Relaxed structures from a DFT study of these cases:
- an In vacancy with added H near the interface of amorphous Al2O3 on amorphous In3GaZn2O8
- an In vacancy near the interface of amorphous Al2O3 on amorphous In3GaZn2O8

They can include metastable forms and reference structures, such as a clean host or a free molecule. Learned potentials proposed many of the starting structures, and made any amorphous part.

A periodic cell (Al52Ga10HIn29O158Zn20, charge +2), relaxed in HSE06:
270
Lattice="11 0 0 0 11 0 0 0 26.1985" pbc="T T T"
O 7.524 9.494 0.243
O 0.307 10.076 0.207
In 8.236 3.553 0.393
O 5.51 7.184 0.594
In 2.562 3.772 0.666
Zn 6.939 0.262 0.82
Zn 3.587 0.371 0.777
O 9.223 5.195 1.031
Ga 5.716 5.306 1.054
In 3.452 7.488 1.112
O 1.304 7.736 1.147
In 9.375 9.126 1.054
O 5.974 3.23 1.158
O 3.846 5.24 1.436
In 0.083 6.038 1.399
Zn 0.042 2.443 1.621
O 9.17 2.285 1.712
O 3.253 9.702 1.754
O 3.283 2.063 1.94
Zn 1.315 9.734 1.951
O 1.032 3.998 2.284
O 5.849 0.187 2.436
O 9.445 7.521 2.372
O 8.827 10.549 2.539
O 0.85 0.815 2.578
Zn 8.45 5.767 2.722
In 5.331 2.177 2.8
O 6.509 5.683 2.76
O 3.9 7.289 3.171
Zn 4.061 5.192 3.434
Ga 10.29 0.118 3.477
Ga 2.324 1.555 3.492
Zn 8.842 2.746 3.529
O 0.549 6.523 3.609
O 0.209 9.467 3.62
In 4.216 9.475 3.594
O 7.132 2.013 3.992
O 9.409 4.52 4.033
Ga 10.187 7.762 4.067
In 7.218 10.738 4.12
O 4.692 3.544 4.236
O 6.097 8.977 4.198
O 3.526 0.387 4.309
In 0.616 4.461 4.319
Zn 2.292 7.123 4.306
In 6.354 6.936 4.526
O 10.037 1.521 4.601
O 1.742 2.592 4.912
O 2.615 5.283 4.862
O 8.489 7.14 4.932
O 2.851 8.757 5.222
Zn 1.096 9.537 5.387
O 8.816 10.195 5.496
In 6.288 2.939 5.658
O 6.812 5.051 5.772
O 10.771 8.121 5.875
O 6.362 0.511 6.03
In 8.925 5.02 6.045
Zn 4.339 0.514 6.059
O 5 6.982 6.133
In 3.115 3.857 6.193
O 0.065 4.872 6.31
In 9.126 1.044 6.415
Zn 1.082 1.646 6.548
O 4.516 2.386 6.651
In 8.793 8.405 6.694
O 8.083 2.971 6.79
O 1.042 10.707 6.88
Zn 0.32 6.609 7.047
In 3.803 8.298 7.089
Zn 5.745 5.656 7.292
O 10.494 2.076 7.553
O 9.295 6.463 7.628
O 4.291 10.295 7.639
O 2.117 2.825 7.781
O 7.132 8.743 7.827
O 1.7 7.815 7.872
In 6.433 10.737 8.009
O 4.192 4.701 8.103
Ga 0.9 9.524 8.241
O 8.416 0.442 8.367
In 4.062 2.578 8.715
In 8.043 2.509 8.839
O 10.193 9.221 8.934
O 6.063 1.785 8.977
In 0.385 3.083 9.088
O 6.556 5.857 9.079
Zn 8.583 5.649 9.226
O 4.27 7.914 9.186
O 9.347 3.906 9.707
In 6.521 7.97 9.66
Zn 2.232 7.603 9.811
O 1.858 9.718 9.831
In 3.996 10.059 9.899
O 3.409 1.102 10.037
In 4.707 5.38 10.065
O 6.083 10.005 10.114
In 9.405 0.009 10.157
O 10.92 1.376 10.335
O 1.79 3.853 10.406
Ga 10.157 8.068 10.417
O 8.524 7.213 10.477
Zn 1.607 0.547 10.617
O 4.629 3.399 10.721
O 0.547 6.937 10.685
O 8.065 1.587 10.888
Zn 5.998 1.706 10.941
O 3.149 6.406 11.148
O 5.992 6.628 11.501
Ga 3.002 2.879 11.557
O 9.932 9.536 11.603
H 3.65 6.989 11.743
In 9.227 2.907 11.936
In 1.321 5.334 11.888
O 3.688 9.63 12.055
Zn 8.028 6.37 12.192
O 2.124 1.408 12.317
O 10.814 4 12.51
O 7.984 4.524 12.63
O 5.295 7.24 12.578
O 5.432 1.216 12.687
O 2.865 4.185 12.852
O 6.031 8.375 12.879
Zn 5.324 10.301 12.894
O 10.058 1.398 13.34
Ga 9.938 9.026 13.366
O 8.691 7.655 13.521
In 2.334 9.627 13.482
Ga 0.872 1.528 13.617
O 0.664 8.394 13.762
O 0.871 5.726 14.051
Ga 5.948 2.059 14.201
Al 10.964 4.25 14.236
O 5.713 3.894 14.281
Al 7.549 4.231 14.313
Zn 3.881 4.452 14.358
O 7.752 2.425 14.465
O 1.347 0.013 14.581
In 7.152 8.44 14.694
O 6.324 10.354 14.654
O 0.955 2.919 14.793
O 9.44 9.948 14.893
Al 0.71 7.133 15.014
O 9.434 4.51 15.087
In 9.182 1.098 15.245
O 7.293 5.765 15.35
O 3.05 9.224 15.469
O 4.048 5.862 15.81
O 5.268 1.55 15.897
O 10.184 7.279 15.908
Al 8.967 5.979 16.013
O 5.591 7.701 16.01
Al 3.66 7.66 16.145
O 1.951 6.913 16.206
Al 1.892 10.491 16.241
Al 6.15 0.035 16.27
O 3.058 3.568 16.272
Al 5.774 5.86 16.383
Al 9.766 8.989 16.384
Al 1.243 2.646 16.565
O 10.4 2.075 16.721
Al 2.353 5.193 16.691
O 8.074 8.482 16.675
O 7.819 0.407 16.773
O 2.11 1.134 16.838
Al 4.566 2.861 16.936
O 0.345 9.698 16.906
O 0.656 4.361 16.999
O 5.74 4.201 17.192
Al 9.763 3.59 17.407
O 5.476 9.847 17.396
Al 6.536 8.281 17.549
O 8.876 5.17 17.57
O 8.031 2.894 17.841
O 6.603 6.42 17.976
O 3.84 7.787 17.953
Al 7.247 4.465 18.14
O 2.628 10.224 18.098
Al 7.906 1.229 18.345
O 4.231 2.043 18.434
O 2.541 5.342 18.439
Al 4.127 9.446 18.449
Al 2.56 1.143 18.68
O 1.439 2.606 18.706
Al 0.848 9.64 18.651
Al 2.682 6.971 19.031
Al 1.099 4.403 19.096
O 6.471 0.609 19.173
O 10.225 3.521 19.177
O 1.325 8.036 19.179
O 10.145 9.13 19.223
O 9.346 0.887 19.33
O 6.789 8.56 19.284
O 0.034 5.794 19.434
O 0.85 0.241 19.492
Al 10.901 1.862 19.488
Al 7.192 6.818 19.726
O 7.484 4.785 19.88
Al 10.647 7.476 19.912
Al 5.084 1.572 19.968
Al 9.425 5.079 19.951
O 8.912 6.849 20.02
O 4.519 9.391 20.19
O 3.366 0.882 20.349
Al 6.367 10.02 20.346
Al 9.457 10.368 20.251
O 3.42 6.801 20.598
O 1.825 4.335 20.89
O 5.911 6.42 20.9
O 5.896 2.873 20.968
O 7.967 10.247 21.084
O 0.463 1.926 21.214
Al 0.954 0.219 21.445
O 5.556 0.412 21.396
Al 6.101 4.666 21.358
Al 4.818 7.785 21.374
O 2.071 9.86 21.532
Al 3.782 10.524 21.505
O 9.82 4.672 21.623
O 0.132 7.469 21.619
Al 2.915 5.514 21.682
O 10.418 10.424 21.698
O 6.158 8.838 21.982
Al 1.339 3.123 22.085
O 4.33 4.59 22.232
Al 6.49 1.725 22.321
Al 1.676 8.191 22.401
Al 0.074 5.795 22.527
O 3.587 8.322 22.605
O 8.146 2.334 22.698
Al 7.538 9.625 22.684
O 7.155 4.885 22.844
O 1.845 6.331 22.813
O 2.724 2.437 23.005
Al 8.802 4.148 22.987
O 0.599 4.069 23.326
O 3.955 10.96 23.297
O 0.983 0.448 23.402
Al 10.435 10.04 23.412
Al 4.106 3.409 23.533
O 8.963 8.94 23.468
O 7 0.125 23.573
O 5.553 2.408 23.698
O 9.76 5.918 23.746
Al 2.608 0.88 23.881
O 0.72 8.844 23.857
O 4.982 6.498 24.023
Al 6.51 5.798 24.241
Al 4.099 7.946 24.234
Al 8.523 1.551 24.267
Al 9.203 7.412 24.41
Al 5.382 10.846 24.359
O 9.807 0.354 24.548
O 9.32 3.39 24.608
O 7.509 7.154 24.839
O 5.336 9.14 24.823
Al 0.057 3.839 24.967
O 3.972 3.403 25.312
Al 0.493 0.61 25.367
O 2.772 8.059 25.36
O 2.307 0.608 25.549
Al 5.657 2.609 25.606
O 6.548 4.649 25.587
Al 0.975 8.425 25.622
O 7.433 1.824 25.655
O 5.158 0.794 25.843
O 10.226 7.786 25.785
Al 6.495 8.241 25.823
O 0.425 2.326 25.861
O 0.995 4.937 25.976

A periodic cell (Al52Ga10HIn29O158Zn20, charge +1, net moment 1 μB), relaxed in HSE06:
270
Lattice="11 0 0 0 11 0 0 0 26.1985" pbc="T T T"
O 7.519 9.475 0.246
O 0.317 10.064 0.204
In 8.257 3.531 0.367
O 5.537 7.173 0.631
In 2.565 3.765 0.66
Zn 6.918 0.238 0.815
Zn 3.586 0.363 0.777
O 9.222 5.182 1.039
Ga 5.726 5.286 1.056
In 3.468 7.481 1.105
O 1.316 7.723 1.147
In 9.376 9.121 1.052
O 5.963 3.213 1.159
O 3.851 5.234 1.432
In 0.079 6.034 1.391
Zn 0.047 2.43 1.613
O 9.173 2.28 1.713
O 3.257 9.696 1.757
O 3.285 2.056 1.946
Zn 1.318 9.725 1.947
O 1.035 3.985 2.287
O 5.848 0.183 2.444
O 9.442 7.518 2.377
O 8.832 10.54 2.542
O 0.852 0.803 2.578
Zn 8.445 5.762 2.72
In 5.33 2.173 2.806
O 6.504 5.663 2.784
O 3.903 7.291 3.171
Zn 4.075 5.199 3.425
Ga 10.293 0.108 3.484
Ga 2.32 1.549 3.492
Zn 8.846 2.748 3.526
O 0.552 6.522 3.604
O 0.218 9.459 3.628
In 4.221 9.47 3.597
O 7.135 2.016 3.994
O 9.412 4.521 4.038
Ga 10.193 7.756 4.069
In 7.224 10.739 4.123
O 4.702 3.551 4.241
O 6.109 8.974 4.182
O 3.52 0.38 4.313
In 0.622 4.465 4.317
Zn 2.293 7.126 4.305
In 6.362 6.941 4.544
O 10.05 1.526 4.593
O 2.623 5.285 4.838
O 1.747 2.592 4.912
O 8.498 7.145 4.94
O 2.858 8.753 5.234
Zn 1.103 9.533 5.401
O 8.838 10.207 5.489
In 6.296 2.949 5.66
O 6.819 5.065 5.81
O 10.782 8.114 5.884
O 6.353 0.499 6.021
In 8.94 5.033 6.048
Zn 4.331 0.506 6.065
In 3.134 3.862 6.17
O 5.034 7.028 6.169
O 0.077 4.903 6.307
In 9.16 1.051 6.415
Zn 1.107 1.648 6.56
O 4.525 2.377 6.64
In 8.814 8.419 6.699
O 8.104 2.971 6.763
O 1.06 10.711 6.889
Zn 0.336 6.623 7.088
In 3.793 8.315 7.123
Zn 5.778 5.699 7.33
O 10.515 2.094 7.559
O 9.27 6.464 7.64
O 4.278 10.32 7.674
O 2.135 2.835 7.775
O 7.143 8.769 7.8
O 1.719 7.829 7.916
O 4.179 4.72 7.998
In 6.433 10.766 8.007
Ga 0.933 9.54 8.27
O 8.419 0.469 8.357
In 4.083 2.611 8.698
In 8.064 2.535 8.816
O 10.202 9.265 8.915
O 6.077 1.844 8.972
In 0.429 3.064 9.113
O 6.456 5.904 9.208
O 4.301 7.916 9.204
Zn 8.563 5.671 9.254
In 6.512 8.018 9.631
O 9.359 3.93 9.682
Zn 2.254 7.626 9.935
O 1.894 9.74 9.857
In 4.463 5.503 9.952
In 4.024 10.117 9.966
O 3.404 1.195 10.086
O 6.113 10.052 10.073
In 9.392 0.04 10.157
O 10.929 1.371 10.34
O 1.836 3.844 10.418
O 8.513 7.258 10.443
Ga 10.144 8.127 10.407
O 0.482 6.962 10.65
Zn 1.604 0.495 10.74
O 4.629 3.516 10.68
O 8.064 1.638 10.88
Zn 6.028 1.899 10.95
O 3.091 6.364 11.16
Ga 3.061 2.809 11.483
O 9.939 9.587 11.598
In 1.357 5.4 11.839
In 9.271 2.946 11.889
O 6.226 7.294 11.854
O 3.698 9.905 12.08
Zn 8.181 6.427 12.194
O 2.069 1.504 12.318
O 10.858 4.043 12.427
O 8.023 4.592 12.541
O 5.338 1.506 12.681
O 5.932 8.207 12.727
O 2.998 4.06 13.005
Zn 5.166 10.624 13.009
O 10.037 1.484 13.365
Ga 9.999 9.09 13.382
O 8.653 7.788 13.467
In 2.586 9.111 13.583
Ga 0.871 1.37 13.66
H 2.493 3.623 13.718
O 0.635 8.292 13.746
Zn 4.128 5.467 13.919
O 0.942 5.637 14.023
O 5.71 4.253 14.14
O 3.567 7.311 14.076
Ga 5.794 2.411 14.185
Al 10.98 4.196 14.17
Al 7.592 4.36 14.245
O 7.639 2.562 14.444
O 1.396 10.814 14.434
O 6.223 10.305 14.58
O 1.041 2.892 14.718
In 7.097 8.404 14.672
O 9.459 10.014 14.884
O 9.451 4.554 14.964
Al 0.745 7.04 15.001
In 9.069 1.173 15.213
O 7.351 5.812 15.369
O 3.072 9.297 15.668
O 5.199 1.626 15.797
O 10.184 7.264 15.863
Al 3.649 7.575 15.922
O 4.078 5.739 16.039
Al 9.02 5.942 16.018
O 5.636 7.657 15.999
Al 6.056 0.07 16.177
Al 1.823 10.465 16.154
O 1.915 6.83 16.257
Al 9.77 8.985 16.335
O 2.961 3.477 16.415
Al 5.802 5.821 16.432
Al 1.264 2.635 16.542
O 10.38 2.079 16.626
O 8.072 8.537 16.646
O 7.712 0.46 16.698
Al 2.432 5.153 16.722
O 2.025 1.069 16.818
Al 4.522 2.868 16.947
O 0.324 9.681 16.91
O 0.605 4.302 17.049
O 5.797 4.125 17.194
O 5.482 9.87 17.354
Al 9.813 3.545 17.453
Al 6.535 8.288 17.516
O 8.903 5.111 17.551
O 8.074 2.851 17.869
O 3.859 7.758 17.891
O 6.645 6.388 17.982
Al 7.284 4.411 18.145
O 2.607 10.24 18.211
Al 7.887 1.186 18.319
O 4.234 1.96 18.409
Al 4.104 9.412 18.36
O 2.531 5.296 18.48
Al 0.856 9.607 18.649
Al 2.549 1.091 18.669
O 1.42 2.538 18.746
Al 2.704 6.958 18.961
Al 1.094 4.359 19.089
O 6.473 0.584 19.186
O 10.219 3.47 19.229
O 1.323 7.994 19.169
O 10.149 9.081 19.234
O 9.334 0.838 19.298
O 6.794 8.547 19.257
Al 10.893 1.817 19.532
O 0.021 5.745 19.457
O 0.789 0.184 19.551
Al 7.2 6.809 19.703
O 7.495 4.742 19.889
Al 10.659 7.438 19.906
Al 5.069 1.542 19.959
Al 9.424 5.044 19.98
O 8.912 6.815 20.032
O 4.524 9.383 20.15
Al 9.473 10.332 20.242
Al 6.366 10.005 20.314
O 3.346 0.893 20.38
O 3.422 6.788 20.559
O 1.827 4.298 20.896
O 5.919 6.408 20.884
O 5.879 2.859 20.957
O 7.97 10.215 21.069
O 0.445 1.888 21.262
Al 6.106 4.656 21.338
Al 4.808 7.784 21.307
Al 0.944 0.177 21.45
O 5.555 0.394 21.399
Al 3.781 10.51 21.48
Al 2.918 5.499 21.641
O 0.133 7.437 21.621
O 2.077 9.832 21.558
O 9.812 4.643 21.653
O 10.403 10.394 21.72
O 6.148 8.818 21.97
Al 1.35 3.093 22.089
O 4.334 4.586 22.227
Al 6.468 1.722 22.297
Al 1.681 8.154 22.39
Al 0.084 5.765 22.531
O 3.6 8.265 22.591
O 8.13 2.299 22.7
Al 7.54 9.591 22.659
O 7.152 4.859 22.844
O 1.858 6.301 22.799
O 2.732 2.409 23.018
Al 8.787 4.091 22.988
O 0.617 4.044 23.331
O 3.958 10.923 23.295
O 0.981 0.408 23.436
Al 10.431 10.001 23.422
Al 4.105 3.403 23.528
O 8.954 8.907 23.472
O 7.018 0.092 23.585
O 5.551 2.393 23.696
O 9.799 5.901 23.777
Al 2.616 0.849 23.88
O 0.717 8.801 23.86
O 4.975 6.445 24.11
Al 6.518 5.766 24.247
Al 4.105 7.908 24.22
Al 8.467 1.454 24.25
Al 5.385 10.81 24.349
Al 9.214 7.389 24.417
O 9.794 0.316 24.557
O 9.315 3.372 24.606
O 7.519 7.122 24.845
O 5.343 9.105 24.817
Al 0.05 3.828 24.959
O 3.978 3.393 25.312
Al 0.494 0.598 25.35
O 2.783 8.05 25.358
O 2.313 0.608 25.556
Al 5.655 2.588 25.604
O 6.57 4.622 25.597
Al 0.982 8.409 25.621
O 7.426 1.796 25.66
O 5.158 0.766 25.834
O 10.226 7.775 25.801
Al 6.501 8.211 25.82
O 0.416 2.312 25.857
O 0.99 4.921 25.98

A periodic cell (Al52Ga10HIn29O158Zn20, charge +1, net moment 1 μB), relaxed in HSE06:
270
Lattice="11 0 0 0 11 0 0 0 26.1985" pbc="T T T"
O 7.524 9.478 0.237
O 0.32 10.062 0.198
In 8.246 3.538 0.382
O 5.529 7.176 0.619
In 2.568 3.76 0.664
Zn 6.94 0.246 0.815
Zn 3.595 0.358 0.776
O 9.222 5.184 1.038
In 9.377 9.115 1.049
Ga 5.725 5.292 1.058
In 3.461 7.478 1.101
O 1.31 7.719 1.139
O 5.97 3.212 1.154
O 3.851 5.232 1.428
In 0.084 6.023 1.401
Zn 0.048 2.42 1.616
O 9.174 2.277 1.707
O 3.258 9.69 1.751
O 3.285 2.053 1.937
Zn 1.319 9.723 1.946
O 1.033 3.979 2.285
O 5.856 0.18 2.431
O 9.444 7.514 2.372
O 8.833 10.54 2.53
O 0.854 0.793 2.576
Zn 8.446 5.762 2.726
In 5.332 2.168 2.803
O 6.505 5.668 2.779
O 3.893 7.284 3.165
Zn 4.073 5.198 3.427
Ga 10.291 0.096 3.486
Ga 2.322 1.544 3.488
Zn 8.848 2.743 3.522
O 0.548 6.51 3.6
O 0.216 9.448 3.622
In 4.217 9.459 3.594
O 7.135 2.018 3.983
O 9.411 4.516 4.039
Ga 10.19 7.748 4.068
In 7.223 10.732 4.117
O 4.706 3.551 4.23
O 6.105 8.966 4.182
O 3.537 0.381 4.295
In 0.62 4.451 4.322
Zn 2.287 7.116 4.305
O 10.049 1.52 4.585
In 6.363 6.932 4.556
O 2.618 5.276 4.84
O 1.746 2.583 4.906
O 8.498 7.137 4.935
O 2.85 8.75 5.22
Zn 1.094 9.524 5.399
O 8.849 10.193 5.468
In 6.3 2.949 5.655
O 6.815 5.065 5.824
O 10.782 8.097 5.878
Zn 4.351 0.51 6.045
O 6.379 0.504 6.011
In 8.937 5.018 6.055
In 3.13 3.86 6.18
O 5.012 7.002 6.159
O 0.075 4.889 6.311
In 9.155 1.04 6.404
Zn 1.103 1.633 6.558
O 4.53 2.378 6.629
In 8.82 8.411 6.7
O 8.107 2.967 6.756
O 1.034 10.696 6.887
Zn 0.337 6.609 7.089
In 3.792 8.314 7.105
Zn 5.752 5.687 7.344
O 10.507 2.092 7.548
O 9.265 6.454 7.64
O 4.297 10.314 7.625
O 2.131 2.82 7.758
O 7.14 8.754 7.788
O 1.715 7.813 7.906
O 4.17 4.703 8.024
In 6.437 10.756 8
O 8.431 0.446 8.341
Ga 0.919 9.517 8.265
In 4.075 2.575 8.694
In 8.075 2.515 8.81
O 6.089 1.816 8.946
O 10.188 9.227 8.91
In 0.417 3.086 9.092
Zn 8.548 5.655 9.248
O 6.433 5.895 9.228
O 4.305 7.961 9.173
In 6.501 8.006 9.618
O 9.35 3.924 9.673
O 1.869 9.724 9.849
Zn 2.254 7.631 9.931
In 4.021 10.085 9.93
O 3.415 1.116 10.006
In 4.456 5.434 10.004
In 9.406 0.022 10.144
O 6.125 10.04 10.082
O 10.93 1.379 10.322
O 1.84 3.863 10.369
Ga 10.145 8.087 10.407
O 8.512 7.215 10.465
Zn 1.626 0.536 10.654
O 4.635 3.435 10.669
O 0.502 6.948 10.676
O 8.082 1.615 10.863
Zn 6.024 1.831 10.922
O 3.151 6.443 11.168
Ga 3.028 2.892 11.545
O 9.902 9.556 11.585
In 9.288 2.903 11.899
In 1.43 5.39 11.873
O 6.239 7.323 11.863
O 3.725 9.859 12.051
Zn 8.203 6.352 12.204
O 2.125 1.458 12.286
O 10.849 4.041 12.427
O 7.995 4.529 12.585
O 5.486 1.349 12.678
O 6.004 8.243 12.74
O 2.913 4.164 12.864
Zn 5.29 10.459 12.916
H 3.691 7.02 13.223
O 10.081 1.403 13.322
Ga 9.968 9.078 13.363
O 8.681 7.721 13.482
Ga 0.912 1.463 13.616
In 2.486 9.402 13.578
O 0.633 8.392 13.771
O 0.891 5.704 14.021
O 3.441 7.543 13.991
Ga 5.962 2.163 14.21
Al 10.993 4.233 14.16
O 5.754 3.985 14.286
Al 7.61 4.267 14.294
Zn 3.893 4.505 14.367
O 7.772 2.462 14.467
O 1.396 10.944 14.521
O 6.274 10.269 14.596
In 7.143 8.374 14.687
O 0.948 2.895 14.765
O 9.438 9.973 14.891
O 9.46 4.536 14.999
Al 0.744 7.106 14.986
In 9.191 1.111 15.227
O 7.337 5.775 15.356
O 3.067 9.33 15.67
O 5.264 1.543 15.855
O 4.063 5.759 15.915
O 10.196 7.271 15.884
Al 3.648 7.608 15.889
Al 9.016 5.95 16.009
O 5.62 7.649 15.973
Al 6.129 0.005 16.209
O 1.935 6.862 16.225
Al 1.853 10.503 16.227
O 3.034 3.515 16.293
Al 5.79 5.82 16.397
Al 9.771 8.979 16.36
Al 1.249 2.638 16.532
O 7.786 0.41 16.722
O 10.402 2.059 16.703
Al 2.386 5.172 16.712
O 8.075 8.488 16.663
O 2.075 1.121 16.854
Al 4.56 2.833 16.936
O 0.32 9.712 16.924
O 0.655 4.316 17.043
O 5.77 4.145 17.198
Al 9.791 3.549 17.447
O 5.499 9.832 17.369
Al 6.526 8.255 17.525
O 8.899 5.123 17.55
O 8.054 2.859 17.851
O 3.86 7.749 17.87
O 6.627 6.384 17.97
Al 7.27 4.427 18.137
O 2.609 10.248 18.192
Al 7.901 1.19 18.317
O 4.232 1.999 18.427
Al 4.101 9.404 18.355
O 2.553 5.301 18.46
Al 2.556 1.118 18.694
Al 0.855 9.62 18.662
O 1.435 2.567 18.767
Al 2.711 6.962 18.959
Al 1.111 4.371 19.097
O 6.472 0.588 19.167
O 10.216 3.485 19.213
O 1.331 8.002 19.16
O 10.154 9.094 19.241
O 9.336 0.857 19.316
O 6.794 8.532 19.264
O 0.035 5.755 19.444
O 0.805 0.205 19.546
Al 10.896 1.833 19.525
Al 7.202 6.798 19.708
O 7.494 4.755 19.88
Al 10.662 7.444 19.902
Al 5.081 1.55 19.963
Al 9.431 5.05 19.966
O 8.919 6.819 20.019
O 4.519 9.381 20.14
Al 9.472 10.345 20.247
Al 6.365 10.002 20.305
O 3.356 0.896 20.381
O 3.424 6.79 20.556
O 1.829 4.315 20.9
O 5.918 6.405 20.886
O 5.893 2.857 20.963
O 7.966 10.217 21.062
O 0.445 1.904 21.258
Al 6.106 4.653 21.344
Al 4.812 7.784 21.308
O 5.56 0.392 21.387
Al 0.946 0.193 21.459
O 2.074 9.839 21.546
Al 3.785 10.508 21.479
O 9.82 4.651 21.639
O 0.136 7.444 21.615
Al 2.923 5.509 21.65
O 10.404 10.406 21.719
O 6.147 8.821 21.962
Al 1.35 3.105 22.09
O 4.336 4.586 22.224
Al 6.483 1.71 22.309
Al 1.68 8.167 22.389
Al 0.084 5.773 22.527
O 3.599 8.277 22.584
O 8.142 2.313 22.698
Al 7.533 9.601 22.656
O 7.155 4.867 22.843
O 1.858 6.313 22.801
O 2.733 2.421 23.015
Al 8.798 4.118 22.988
O 0.613 4.055 23.332
O 3.961 10.931 23.287
O 0.99 0.42 23.425
Al 10.425 10.007 23.421
Al 4.111 3.406 23.528
O 8.949 8.914 23.464
O 7.006 0.102 23.566
O 5.555 2.397 23.694
O 9.777 5.902 23.757
Al 2.623 0.859 23.878
O 0.715 8.812 23.853
O 4.97 6.451 24.088
Al 6.513 5.773 24.245
Al 4.102 7.914 24.216
Al 8.508 1.508 24.259
Al 5.386 10.815 24.347
Al 9.204 7.393 24.409
O 9.803 0.328 24.552
O 9.322 3.371 24.606
O 7.511 7.13 24.839
O 5.341 9.11 24.811
Al 0.058 3.823 24.964
O 3.98 3.392 25.31
Al 0.503 0.594 25.351
O 2.778 8.05 25.35
O 2.321 0.603 25.55
Al 5.658 2.587 25.602
O 6.567 4.631 25.595
Al 0.979 8.408 25.617
O 7.433 1.804 25.653
O 5.163 0.77 25.831
O 10.223 7.777 25.785
Al 6.498 8.219 25.819
O 0.426 2.308 25.857
O 0.994 4.92 25.98
